Relaxed crystal structures

Bi2InTe4 (R-3m), relaxed in vdW-DF-cx:
{"group": "R-3m", "cell": {"a": 4.379, "c": 41.071}, "sites": [["Bi", "6c", 0, 0, 0.4267], ["In", "3a", 0, 0, 0], ["Te", "6c", 0, 0, 0.1361], ["Te", "6c", 0, 0, 0.2899]]}
